Relaxed structures: amorphous Fe64B26Ta10

A learned potential made each cell by melting and quenching, and DFT then relaxed it at 0 K.

A cell of the glass, with its volume free (26 B, 64 Fe and 10 Ta atoms), relaxed in r2SCAN:
100
Lattice="10.2255 0 0 0 10.2255 0 0 0 10.2255" pbc="T T T"
Fe 3.788 5.901 0.264
Fe 8.662 3.151 0.391
Fe 0.554 0.774 0.513
Fe 4.318 8.837 0.519
B 0.495 8.943 0.627
Fe 6.041 7.163 0.735
Fe 7.861 5.526 0.825
Fe 2.126 7.61 1.057
Fe 1.417 5.243 1.342
B 2.199 1.68 1.449
Fe 9.827 6.91 1.391
Ta 4.56 1.282 1.483
Fe 3.138 3.591 1.454
B 9.667 4.672 1.525
Fe 7.331 1.213 1.645
B 9.329 1.487 1.632
Fe 8.864 9.627 1.605
Fe 6.36 3.341 1.725
B 7.876 7.457 1.807
Fe 0.604 2.997 2.09
Fe 5.039 5.152 2.11
Fe 2.414 9.83 2.061
B 3.07 5.916 2.26
Fe 4.217 7.621 2.499
Ta 6.435 9.102 2.535
Fe 0.41 8.842 2.787
Fe 6.773 6.202 3.198
Ta 8.51 2.885 3.321
Fe 0.283 0.793 3.458
Fe 2.565 1.671 3.507
Fe 2.377 4.368 3.54
Fe 6.037 1.513 3.557
Fe 4.458 3.162 3.573
Fe 9.918 5.174 3.574
Fe 8.829 7.52 3.638
Fe 4.246 9.838 3.703
B 6.372 3.847 3.795
Ta 1.606 6.974 3.829
Fe 8.069 0.145 4.137
Fe 4.071 5.995 4.159
Fe 0.745 2.971 4.458
B 3.647 8.034 4.49
Fe 5.686 7.802 4.775
Fe 2.106 9.457 4.776
B 5.979 10.156 4.846
Fe 7.843 4.771 4.954
B 9.401 1.48 5.135
B 2.923 3.036 5.129
Fe 4.355 1.504 5.507
Ta 9.882 9.055 5.544
Ta 5.075 4.448 5.73
Fe 7.687 6.942 5.653
Ta 7.038 2.168 5.767
Fe 1.888 4.885 5.81
Fe 9.907 6.034 5.887
Fe 9.434 3.409 6.119
B 1.336 7.45 6.074
Fe 3.352 6.895 6.23
Ta 1.327 1.303 6.266
Fe 7.184 9.219 6.282
Ta 4.418 9.257 6.482
B 3.473 2.976 6.799
Fe 8.724 0.786 7.037
Fe 5.797 6.544 7.108
B 0.256 7.788 7.362
Fe 1.959 9.132 7.358
B 0.101 4.57 7.498
Fe 5.447 2.897 7.693
Fe 1.459 6.13 7.769
Fe 8.465 7.647 7.757
Fe 6.185 0.633 7.891
Fe 3.424 1.153 7.914
Fe 1.81 3.473 7.924
Ta 7.895 4.61 7.902
Fe 3.873 5.051 8.02
B 7.668 2.276 8.102
Fe 9.885 2.451 8.405
B 7.81 9.55 8.393
Fe 6.027 8.378 8.536
Fe 10.134 9.778 8.526
B 1.448 1.214 8.702
Fe 3.453 7.631 8.687
B 4.432 9.725 8.825
B 5.203 6.535 9.105
B 7.065 6.541 9.091
B 4.777 1.185 9.4
B 8.851 6.399 9.393
Fe 0.439 7.549 9.364
Fe 8.381 0.903 9.638
Fe 3.995 3.179 9.584
B 2.366 4.621 9.634
Fe 0.019 4.929 9.572
Fe 2.266 9.599 9.66
Fe 6.436 2.375 9.817
Fe 5.923 4.744 9.758
B 1.9 6.282 9.753
B 2.751 1.441 9.971
Fe 1.34 2.945 10.125
Fe 8.133 8.237 10.101
Fe 6.334 10.007 10.205

A cell of the glass, with its volume free (26 B, 64 Fe and 10 Ta atoms), relaxed in r2SCAN:
100
Lattice="10.2213 0 0 0 10.2213 0 0 0 10.2213" pbc="T T T"
B 3.131 4.671 0.089
Ta 2.565 7.155 0.059
Fe 1.018 4.901 0.179
B 6.708 2.514 0.326
Fe 9.703 6.908 0.268
Fe 5.647 0.737 0.371
Fe 0.293 2.416 0.42
Fe 5.175 8.68 0.373
Fe 8.339 1.116 0.48
Fe 7.214 7.109 0.577
B 3.656 1.265 0.821
Fe 1.627 0.695 0.868
B 8.774 8.794 0.909
Fe 0.668 8.658 1.253
Fe 2.55 3.018 1.358
B 4.305 4.37 1.357
Ta 6.573 4.579 1.367
Fe 3.166 9.29 1.528
Fe 2.834 5.509 2.011
Fe 9.02 5.502 1.957
Fe 7.119 9.29 2.006
Fe 4.92 2.531 2.134
Fe 9.047 3.081 2.244
B 0.83 6.586 2.199
Fe 9.513 0.201 2.312
Fe 7.102 1.731 2.335
Ta 4.801 7.264 2.399
B 2.371 7.544 2.397
Fe 0.885 4.385 2.559
Fe 8.997 7.779 2.764
Fe 5.114 10.196 2.804
Fe 3.086 1.041 2.889
Fe 0.837 1.847 3.026
Fe 7.151 6.354 3.302
Fe 4.876 4.715 3.408
Fe 7.388 3.922 3.848
B 6.901 0.335 3.858
Ta 0.916 8.54 3.935
Ta 2.807 3.295 4.073
B 0.117 3.457 4.199
Fe 9.838 5.724 4.198
Fe 2.53 6.259 4.159
Fe 8.671 1.815 4.345
Fe 6.559 8.46 4.264
Fe 3.659 8.934 4.336
B 1.854 0.517 4.391
Fe 5.712 2.088 4.397
B 0.146 0.444 4.611
Fe 8.634 9.625 4.57
Fe 5.209 6.515 4.952
B 5.785 4.263 5.248
B 5.519 10.134 5.174
Fe 3.628 1.082 5.388
Fe 8.731 7.587 5.432
B 7.172 0.808 5.543
Fe 0.947 2.119 5.593
Fe 7.511 5.59 5.593
Fe 3.842 4.878 5.802
Fe 9.165 3.684 5.892
Fe 1.215 4.676 5.852
B 5.271 8.399 5.874
B 4.661 2.961 5.951
Fe 0.97 7.085 6.099
Fe 3.381 7.363 6.201
B 6.648 7.392 6.315
Fe 1.702 9.902 6.267
Fe 6.904 2.862 6.411
B 9.537 5.791 6.389
Ta 9.164 0.977 6.799
Fe 2.765 2.943 6.825
Fe 6.89 9.499 6.927
Fe 4.237 9.696 6.972
Fe 10.018 8.792 7.187
Fe 5.746 5.44 7.265
B 2.921 0.986 7.488
B 4.57 3.7 7.651
Fe 8.237 4.863 7.703
Fe 4.89 1.666 7.755
B 8.445 2.869 7.895
Fe 0.437 3.451 7.98
Fe 2.255 8.354 7.993
Ta 2.867 5.337 8.094
Ta 8.185 7.253 8.118
Fe 0.423 6.116 8.282
Ta 5.169 7.664 8.313
Fe 1.125 0.846 8.402
B 5.575 10.012 8.646
Fe 7.148 1.32 8.675
Fe 6.427 3.691 8.761
B 9.392 1.854 8.958
B 0.54 8.032 9.149
Fe 2.506 2.692 9.175
B 6.836 5.679 9.257
Fe 3.497 10.19 9.318
Fe 9.694 9.834 9.531
Fe 7.306 9.23 9.589
B 1.621 9.344 9.725
Ta 8.801 4.141 9.921
Fe 4.62 3.031 10.015
Fe 4.879 5.81 10.086

A cell of the glass, with its volume free (26 B, 64 Fe and 10 Ta atoms), relaxed in r2SCAN:
100
Lattice="10.2313 0 0 0 10.2313 0 0 0 10.2313" pbc="T T T"
Fe 6.427 9.693 0.049
Fe 2.618 4.662 0.119
Fe 5.583 2.068 0.206
Fe 0.34 0.598 0.399
Fe 8.898 3.888 0.459
Fe 2.078 7.139 0.454
Fe 7.451 5.734 0.634
B 7.561 7.931 0.59
Fe 1.127 2.892 0.712
Fe 8.117 1.079 0.835
B 3.924 6.563 0.836
Fe 5.173 4.877 0.993
Fe 9.16 9.037 1.139
Fe 5.775 7.253 1.327
B 0.241 7.546 1.28
B 1.228 8.955 1.256
Fe 4.399 0.401 1.463
Fe 3.743 2.993 1.729
Ta 0.402 5.323 1.727
Fe 6.894 3.224 1.789
B 6.307 0.962 1.893
B 9.569 0.375 2.276
Fe 9.679 2.422 2.291
Ta 3.472 8.487 2.269
Fe 6.874 9.2 2.321
Ta 1.835 0.765 2.376
Fe 3.286 5.55 2.584
B 6.684 5.784 2.554
Fe 8.443 7.253 2.587
Fe 8.379 4.635 2.807
Fe 1.759 3.394 2.975
Fe 1.062 7.837 3.159
B 8.963 9.222 3.174
Fe 7.731 1.147 3.395
Fe 5.38 2.151 3.404
Fe 5.532 4.572 3.729
B 3.661 3.709 3.874
B 9.719 6.009 3.893
Ta 5.427 7.304 3.896
Fe 5.281 10.016 3.989
B 2.994 7.197 4.129
Fe 9.928 0.402 4.229
Fe 3.308 1.607 4.235
Fe 1.458 5.607 4.227
B 1.212 1.824 4.353
Ta 9.684 3.585 4.647
Fe 7.606 9.131 4.712
Fe 7.108 3.066 4.893
Ta 7.653 6.068 4.902
Fe 9.75 8.062 5.027
Fe 3.672 5.486 5.162
B 8.52 1.354 5.287
Ta 1.756 9.789 5.348
Fe 2.12 3.521 5.365
Fe 4.715 3.134 5.763
Fe 1.839 7.284 5.855
Fe 4.095 8.061 5.874
Fe 4.131 0.295 6.091
Fe 6.516 0.756 6.062
Fe 10.037 5.867 6.148
Fe 0.303 1.752 6.186
B 1.958 5.281 6.403
Fe 6.472 7.969 6.474
Fe 7.934 4.393 6.647
Fe 5.442 5.726 6.688
Fe 9.069 9.965 6.685
B 6.472 2.802 6.941
Fe 2.635 1.97 6.997
Fe 8.472 2.278 7.057
B 3.331 6.39 7.139
B 0.652 8.465 7.146
Fe 0.531 3.857 7.288
B 7.379 6.145 7.381
Fe 8.874 7.631 7.532
Fe 3.313 4.172 7.76
B 4.743 7.508 7.807
B 7.284 9.384 7.757
Fe 2.775 8.465 7.917
Fe 5.27 9.522 7.907
Fe 4.852 1.999 8.015
Ta 1.06 0.409 8.131
B 3.416 0.336 8.24
Ta 1.223 6.26 8.368
Fe 7.072 1.144 8.555
Fe 8.94 5.232 8.571
Ta 6.451 4.22 8.842
B 1.597 3.143 8.867
Fe 6.678 7.354 8.937
Fe 9.639 2.316 9.109
Fe 4.213 5.947 9.086
Fe 8.814 9.707 9.11
Fe 0.584 8.516 9.408
B 4.574 0.387 9.58
B 0.425 4.323 9.556
B 4.341 3.592 9.661
Fe 3.003 1.927 9.759
Fe 4.359 8.34 9.84
B 7.559 2.604 9.951
Fe 9.224 6.96 10.04
Fe 2.582 9.8 10.182

A cell of the glass, with its volume free (26 B, 64 Fe and 10 Ta atoms), relaxed in r2SCAN:
100
Lattice="10.236 0 0 0 10.236 0 0 0 10.236" pbc="T T T"
Fe 0.724 0.689 0.047
Fe 8.544 3.104 0.01
B 2.47 1.927 0.213
Fe 4.808 8.178 0.218
B 8.358 7.092 0.352
Fe 10.013 8.435 0.411
Fe 8.607 0.423 0.52
Fe 1.951 7.37 0.522
Fe 6.353 10.023 0.722
Fe 1.517 4.995 0.79
B 7.055 1.79 0.852
Fe 7.62 5.254 1.105
B 6.75 7.428 1.071
B 9.671 4.309 1.322
Fe 0.904 2.806 1.413
B 1.435 9.36 1.352
B 4.522 10.052 1.584
Ta 3.483 3.624 1.74
B 7.118 3.222 1.854
Ta 4.774 6.243 1.973
Fe 9.749 6.451 1.965
Fe 8.292 8.612 2.098
Fe 5.449 1.833 2.153
Fe 8.935 2.228 2.183
Fe 3.273 8.519 2.205
Fe 10.086 0.12 2.398
Ta 2.619 0.898 2.351
Fe 5.794 8.551 2.548
B 0.456 4.703 2.66
Fe 2.085 6.097 2.848
Fe 7.432 0.36 3.017
Fe 5.884 4.302 3.031
B 0.611 1.81 3.103
Fe 7.301 6.477 3.108
Fe 8.535 4.328 3.164
Ta 0.958 8.404 3.417
B 8.974 7.585 3.715
Fe 4.983 0.054 3.918
Fe 4.049 2.491 3.901
Fe 1.508 3.475 3.934
Fe 3.611 5.031 4.228
B 5.554 6.015 4.234
Fe 4.017 7.734 4.267
Ta 6.861 2.429 4.439
Fe 10.125 5.869 4.352
Fe 9.391 1.744 4.487
Fe 1.237 0.66 4.718
Fe 8.972 9.638 4.658
Fe 6.768 8.258 4.756
Fe 2.099 6.738 5.347
B 4.957 1.633 5.44
Fe 7.377 5.551 5.384
Fe 9.163 3.821 5.451
Fe 5.285 4.124 5.56
Fe 8.943 7.521 5.752
B 5.011 8.732 5.919
Fe 6.365 0.134 6.044
Ta 3.336 0.163 6.029
Fe 3.153 2.925 5.953
Fe 0.943 8.833 6.011
B 9.919 0.518 6.138
Fe 1.173 4.63 6.099
Fe 4.943 6.481 6.121
B 3.17 5.107 6.334
B 9.477 5.623 6.4
B 7.242 3.539 6.499
Fe 8.17 1.713 6.618
Fe 0.795 2.329 6.601
B 0.435 6.86 6.689
Fe 3.313 7.875 6.959
Fe 6.618 7.777 7.216
Fe 8.527 9.508 7.23
Ta 5.332 2.339 7.54
B 2.408 3.675 7.61
Fe 6.649 5.095 7.614
Fe 0.822 0.261 7.829
Fe 9.223 4.141 7.816
Fe 4.369 4.969 7.924
Fe 8.833 6.768 8.139
B 2.649 9.486 8.08
Fe 2.808 1.468 8.33
B 7.414 3.175 8.333
Ta 5.047 9.56 8.293
Ta 1.686 5.766 8.407
B 4.688 7.109 8.416
Fe 0.914 8.205 8.448
Fe 9.305 1.606 8.608
Fe 6.977 1.137 9.024
B 3.14 7.941 9.027
Fe 0.906 3.1 9.105
B 9.553 9.725 9.098
B 7.824 4.823 9.239
Fe 3.286 3.601 9.465
Fe 6.386 6.462 9.513
Fe 7.653 8.684 9.476
Fe 9.728 5.528 9.909
Fe 3.779 5.925 9.995
Ta 5.847 3.77 10.117
Fe 4.529 1.434 10.226
Fe 2.908 9.799 10.155
